Relaxed structures from a DFT study of the bcc Nb(110) / hcp Ru(0001) junction

They can include metastable forms and reference structures, such as a clean host or a free molecule. Learned potentials proposed many of the starting structures, and made any amorphous part.

The stack (Nb45Ru55), relaxed in r2SCAN under constraints:
100
Lattice="4.6777 0 0 -2.3389 14.8691 0 0 0 34" pbc="T T F"
Nb 2.339 0 6.5
Nb 0 1.652 6.5
Nb 2.339 3.304 6.5
Nb 0 4.956 6.5
Nb 2.339 6.608 6.5
Nb 0 8.261 6.5
Nb 2.339 9.913 6.5
Nb 0 11.565 6.5
Nb 2.339 13.217 6.5
Nb 0 0 8.833
Nb 2.339 1.652 8.833
Nb 0 3.304 8.833
Nb 2.339 4.956 8.833
Nb 0 6.608 8.833
Nb 2.339 8.261 8.833
Nb 0 9.913 8.833
Nb 2.339 11.565 8.833
Nb 0 13.217 8.833
Nb 0.031 1.653 11.156
Nb 2.362 3.314 11.16
Nb 0.005 4.968 11.166
Nb 2.327 6.616 11.168
Nb -0.024 8.262 11.169
Nb 2.314 9.909 11.168
Nb -0.015 11.555 11.167
Nb 2.342 13.205 11.165
Nb 0.022 14.86 11.16
Nb 0.102 0.001 13.471
Nb 2.472 1.65 13.467
Nb 0.102 3.299 13.471
Nb 2.367 4.95 13.48
Nb -0.047 6.603 13.481
Nb 2.243 8.257 13.48
Nb -0.096 9.912 13.48
Nb 2.292 11.566 13.481
Nb 0.028 13.219 13.479
Nb 2.55 0.032 15.805
Nb 0.264 1.647 15.801
Nb 2.546 3.262 15.806
Nb 0.062 4.897 15.831
Nb 2.237 6.564 15.849
Nb -0.185 8.243 15.83
Nb 2.156 9.925 15.831
Nb -0.094 11.603 15.849
Nb 2.409 13.269 15.829
Ru 3.065 1.641 18.049
Ru 0.73 0.255 18.07
Ru 0.731 3.026 18.073
Ru 3.086 4.39 18.127
Ru 0.874 8.409 18.128
Ru -1.465 9.739 18.131
Ru 0.746 13.759 18.123
Ru 0.791 5.738 18.184
Ru 3.182 7.08 18.177
Ru 0.841 11.069 18.181
Ru -1.55 12.411 18.181
Ru 2.331 0.29 20.205
Ru -0.01 1.64 20.193
Ru 2.331 2.99 20.206
Ru 0.005 4.343 20.244
Ru 2.343 13.807 20.242
Ru 2.365 5.702 20.285
Ru 0.043 7.059 20.306
Ru 2.391 8.406 20.299
Ru 0.052 9.744 20.3
Ru 2.381 11.091 20.306
Ru 0.025 12.449 20.283
Ru 0.792 0.296 22.371
Ru 3.13 1.641 22.366
Ru 0.791 2.985 22.371
Ru 3.133 4.333 22.382
Ru 0.8 5.688 22.394
Ru 3.146 7.045 22.401
Ru 0.814 8.4 22.403
Ru -1.525 9.751 22.403
Ru 0.807 11.105 22.4
Ru -1.539 12.463 22.394
Ru 0.795 13.817 22.382
Ru 2.357 0.289 24.523
Ru 0.018 1.641 24.523
Ru 2.357 2.993 24.523
Ru 0.018 4.345 24.523
Ru 2.357 5.696 24.523
Ru 0.018 7.048 24.523
Ru 2.357 8.4 24.523
Ru 0.018 9.752 24.523
Ru 2.357 11.103 24.523
Ru 0.018 12.455 24.523
Ru 2.357 13.807 24.523
Ru 0.797 0.289 26.654
Ru 3.136 1.641 26.654
Ru 0.797 2.993 26.654
Ru 3.136 4.345 26.654
Ru 0.797 5.696 26.654
Ru 3.136 7.048 26.654
Ru 0.797 8.4 26.654
Ru 3.136 9.752 26.654
Ru 0.797 11.103 26.654
Ru -1.541 12.455 26.654
Ru 0.797 13.807 26.654

The stack (Nb45Ru54), relaxed in r2SCAN under constraints:
99
Lattice="4.6777 0 0 -2.3389 14.8691 0 0 0 34" pbc="T T F"
Nb 2.339 0 6.5
Nb 0 1.652 6.5
Nb 2.339 3.304 6.5
Nb 0 4.956 6.5
Nb 2.339 6.608 6.5
Nb 0 8.261 6.5
Nb 2.339 9.913 6.5
Nb 0 11.565 6.5
Nb 2.339 13.217 6.5
Nb 0 0 8.833
Nb 2.339 1.652 8.833
Nb 0 3.304 8.833
Nb 2.339 4.956 8.833
Nb 0 6.608 8.833
Nb 2.339 8.261 8.833
Nb 0 9.913 8.833
Nb 2.339 11.565 8.833
Nb 0 13.217 8.833
Nb 2.343 0.044 11.12
Nb 0.005 1.714 11.149
Nb 0.002 8.201 11.148
Nb 2.341 9.872 11.119
Nb 0 11.55 11.115
Nb 2.339 13.234 11.115
Nb 2.34 3.346 11.221
Nb 0 4.957 11.212
Nb 2.337 6.568 11.22
Nb 0.012 0.028 13.406
Nb 0.008 9.889 13.405
Nb 2.343 11.557 13.38
Nb 0.006 13.231 13.38
Nb 2.357 1.685 13.472
Nb 2.353 8.233 13.47
Nb 0.014 3.382 13.628
Nb 0.013 6.535 13.626
Nb 2.339 4.959 13.682
Nb 2.385 10.035 15.716
Nb 0.045 11.613 15.697
Nb 2.385 13.174 15.697
Nb 0.049 14.753 15.716
Nb 0.052 1.485 15.769
Nb 2.385 3.087 15.833
Nb 2.381 6.832 15.832
Nb 0.047 8.433 15.767
Nb 0.022 4.96 16.6
Ru 0.132 10.246 17.928
Ru 2.469 11.686 17.929
Ru 0.132 13.103 17.929
Ru -2.204 14.54 17.927
Ru 2.466 1.022 17.996
Ru 0.153 2.543 18.028
Ru 0.148 7.38 18.029
Ru 2.461 8.898 17.997
Ru 2.459 3.753 18.179
Ru 2.451 6.168 18.177
Ru 4.018 0.927 20.125
Ru -0.662 8.99 20.125
Ru 1.68 10.354 20.084
Ru -0.65 11.706 20.066
Ru 1.689 13.08 20.066
Ru -0.658 14.432 20.084
Ru 1.66 2.259 20.171
Ru 4.034 3.645 20.247
Ru -0.645 6.272 20.246
Ru 1.66 7.657 20.171
Ru 1.609 4.959 20.28
Ru 2.466 11.722 22.246
Ru 0.128 13.065 22.246
Ru 2.462 0.893 22.273
Ru 0.114 2.24 22.297
Ru 2.45 3.595 22.318
Ru 0.101 4.959 22.332
Ru 2.45 6.323 22.319
Ru 0.114 7.678 22.297
Ru 2.462 9.025 22.273
Ru 0.126 10.372 22.255
Ru -2.213 14.415 22.255
Ru 4.017 0.904 24.412
Ru 1.678 2.256 24.412
Ru 4.017 3.608 24.412
Ru 1.678 4.96 24.412
Ru -0.661 6.311 24.412
Ru 1.678 7.663 24.412
Ru -0.661 9.015 24.412
Ru 1.678 10.366 24.412
Ru -0.661 11.718 24.412
Ru 1.678 13.07 24.412
Ru -0.661 14.422 24.412
Ru 2.457 0.904 26.544
Ru 0.119 2.256 26.544
Ru 2.457 3.608 26.544
Ru 0.119 4.96 26.544
Ru 2.457 6.311 26.544
Ru 0.119 7.663 26.544
Ru 2.457 9.015 26.544
Ru 0.119 10.366 26.544
Ru 2.457 11.718 26.544
Ru 0.119 13.07 26.544
Ru -2.22 14.422 26.544

One of the parted halves (Nb45), relaxed in r2SCAN with the first 18 atoms held:
45
Lattice="4.6777 0 0 -2.3389 14.8691 0 0 0 34" pbc="T T F"
Nb 2.339 0 6.5
Nb 0 1.652 6.5
Nb 2.339 3.304 6.5
Nb 0 4.956 6.5
Nb 2.339 6.608 6.5
Nb 0 8.261 6.5
Nb 2.339 9.913 6.5
Nb 0 11.565 6.5
Nb 2.339 13.217 6.5
Nb 0 0 8.833
Nb 2.339 1.652 8.833
Nb 0 3.304 8.833
Nb 2.339 4.956 8.833
Nb 0 6.608 8.833
Nb 2.339 8.261 8.833
Nb 0 9.913 8.833
Nb 2.339 11.565 8.833
Nb 0 13.217 8.833
Nb 2.34 0.001 11.147
Nb 0.004 1.653 11.148
Nb 2.342 3.304 11.148
Nb 0 4.955 11.148
Nb 2.336 6.607 11.147
Nb -0.003 8.259 11.147
Nb 2.337 9.913 11.147
Nb -0.002 11.565 11.147
Nb 2.337 13.217 11.147
Nb 0.002 0 13.485
Nb 2.348 1.652 13.487
Nb 0.008 3.304 13.486
Nb 2.337 4.956 13.485
Nb -0.008 6.608 13.486
Nb 2.335 8.26 13.485
Nb -0.001 9.912 13.483
Nb 2.336 11.564 13.484
Nb -0.005 13.217 13.485
Nb 0.018 1.65 15.707
Nb 2.352 3.304 15.708
Nb -0.006 4.955 15.708
Nb 2.326 6.607 15.707
Nb -0.006 8.261 15.707
Nb 2.345 9.912 15.707
Nb -0.004 11.563 15.706
Nb 2.332 13.216 15.707
Nb 0 14.867 15.708

One of the parted halves (Ru55), relaxed in r2SCAN with the first 22 atoms held:
55
Lattice="4.6777 0 0 -2.3389 14.8691 0 0 0 34" pbc="T T F"
Ru 2.357 0.289 24.523
Ru 0.018 1.641 24.523
Ru 2.357 2.993 24.523
Ru 0.018 4.345 24.523
Ru 2.357 5.696 24.523
Ru 0.018 7.048 24.523
Ru 2.357 8.4 24.523
Ru 0.018 9.752 24.523
Ru 2.357 11.103 24.523
Ru 0.018 12.455 24.523
Ru 2.357 13.807 24.523
Ru 0.797 0.289 26.654
Ru 3.136 1.641 26.654
Ru 0.797 2.993 26.654
Ru 3.136 4.345 26.654
Ru 0.797 5.696 26.654
Ru 3.136 7.048 26.654
Ru 0.797 8.4 26.654
Ru 3.136 9.752 26.654
Ru 0.797 11.103 26.654
Ru -1.541 12.455 26.654
Ru 0.797 13.807 26.654
Ru 0.801 0.289 18.185
Ru 3.136 1.641 18.186
Ru 0.8 2.993 18.186
Ru 3.136 4.344 18.186
Ru 0.799 5.695 18.185
Ru 3.136 7.05 18.186
Ru 0.798 8.399 18.186
Ru 3.138 9.752 18.186
Ru 0.798 11.102 18.186
Ru -1.538 12.457 18.185
Ru 0.797 13.805 18.186
Ru 2.358 0.289 20.237
Ru 0.02 1.641 20.238
Ru 2.358 2.993 20.237
Ru 0.019 4.345 20.237
Ru 2.358 5.697 20.237
Ru 0.019 7.048 20.237
Ru 2.358 8.4 20.237
Ru 0.019 9.751 20.237
Ru 2.358 11.104 20.237
Ru 0.019 12.455 20.237
Ru 2.359 13.807 20.237
Ru 0.801 0.287 22.388
Ru 3.14 1.639 22.388
Ru 0.801 2.991 22.388
Ru 3.139 4.342 22.388
Ru 0.801 5.694 22.388
Ru 3.139 7.046 22.388
Ru 0.801 8.397 22.388
Ru 3.139 9.749 22.388
Ru 0.801 11.101 22.388
Ru -1.538 12.453 22.388
Ru 0.801 13.805 22.388
